Relaxed crystal structures

Y3NiPd2Al3 (P-62m), relaxed in r2SCAN:
{"group": "P-62m", "cell": {"a": 7.049, "c": 4.021}, "sites": [["Y", "3f", 0.4073, 0, 0], ["Al", "3g", 0.7743, 0, 0.5], ["Ni", "1a", 0, 0, 0], ["Pd", "2d", "1/3", "2/3", 0.5]]}

Y3Pd2PtAl3 (P-62m), no spin, relaxed in r2SCAN:
{"group": "P-62m", "cell": {"a": 7.075, "c": 4.115}, "sites": [["Y", "3f", 0.4148, 0, 0], ["Al", "3g", 0.7672, 0, 0.5], ["Pt", "1a", 0, 0, 0], ["Pd", "2d", "1/3", "2/3", 0.5]]}

Y3Ni2CuAl3 (P-62m), relaxed in r2SCAN:
{"group": "P-62m", "cell": {"a": 6.934, "c": 3.956}, "sites": [["Y", "3f", 0.4191, 0, 0], ["Al", "3g", 0.7631, 0, 0.5], ["Cu", "1a", 0, 0, 0], ["Ni", "2d", "1/3", "2/3", 0.5]]}

Y3Ni2PtAl3 (P-62m), relaxed in r2SCAN:
{"group": "P-62m", "cell": {"a": 7.047, "c": 3.919}, "sites": [["Y", "3f", 0.4213, 0, 0], ["Al", "3g", 0.7571, 0, 0.5], ["Pt", "1a", 0, 0, 0], ["Ni", "2d", "1/3", "2/3", 0.5]]}

Y3Pt2CuAl3 (P-62m), no spin, relaxed in r2SCAN:
{"group": "P-62m", "cell": {"a": 7.091, "c": 4.007}, "sites": [["Y", "3f", 0.4125, 0, 0], ["Al", "3g", 0.7662, 0, 0.5], ["Cu", "1a", 0, 0, 0], ["Pt", "2d", "1/3", "2/3", 0.5]]}

YIrSn (P-62m), no spin, relaxed in r2SCAN:
{"group": "P-62m", "cell": {"a": 7.425, "c": 3.978}, "sites": [["Y", "3f", 0.4063, 0, 0], ["Sn", "3g", 0.7422, 0, 0.5], ["Ir", "1a", 0, 0, 0], ["Ir", "2d", "1/3", "2/3", 0.5]]}

Y3Rh2IrSn3 (P-62m), relaxed in r2SCAN:
{"group": "P-62m", "cell": {"a": 7.419, "c": 3.985}, "sites": [["Y", "3f", 0.4046, 0, 0], ["Sn", "3g", 0.7418, 0, 0.5], ["Ir", "1a", 0, 0, 0], ["Rh", "2d", "1/3", "2/3", 0.5]]}

Y3RhIr2Sn3 (P-62m), no spin, relaxed in r2SCAN:
{"group": "P-62m", "cell": {"a": 7.536, "c": 3.838}, "sites": [["Y", "3f", 0.4073, 0, 0], ["Sn", "3g", 0.7392, 0, 0.5], ["Rh", "1a", 0, 0, 0], ["Ir", "2d", "1/3", "2/3", 0.5]]}

Y3CoIr2Sn3 (P-62m), relaxed in r2SCAN:
{"group": "P-62m", "cell": {"a": 7.473, "c": 3.805}, "sites": [["Y", "3f", 0.4069, 0, 0], ["Sn", "3g", 0.7485, 0, 0.5], ["Co", "1a", 0, 0, 0], ["Ir", "2d", "1/3", "2/3", 0.5]]}

Y3NiIr2Sn3 (P-62m), no spin, relaxed in r2SCAN:
{"group": "P-62m", "cell": {"a": 7.451, "c": 3.843}, "sites": [["Y", "3f", 0.4079, 0, 0], ["Sn", "3g", 0.7473, 0, 0.5], ["Ni", "1a", 0, 0, 0], ["Ir", "2d", "1/3", "2/3", 0.5]]}

Y3Ir2PdSn3 (P-62m), relaxed in r2SCAN:
{"group": "P-62m", "cell": {"a": 7.568, "c": 3.848}, "sites": [["Y", "3f", 0.4063, 0, 0], ["Sn", "3g", 0.7331, 0, 0.5], ["Pd", "1a", 0, 0, 0], ["Ir", "2d", "1/3", "2/3", 0.5]]}
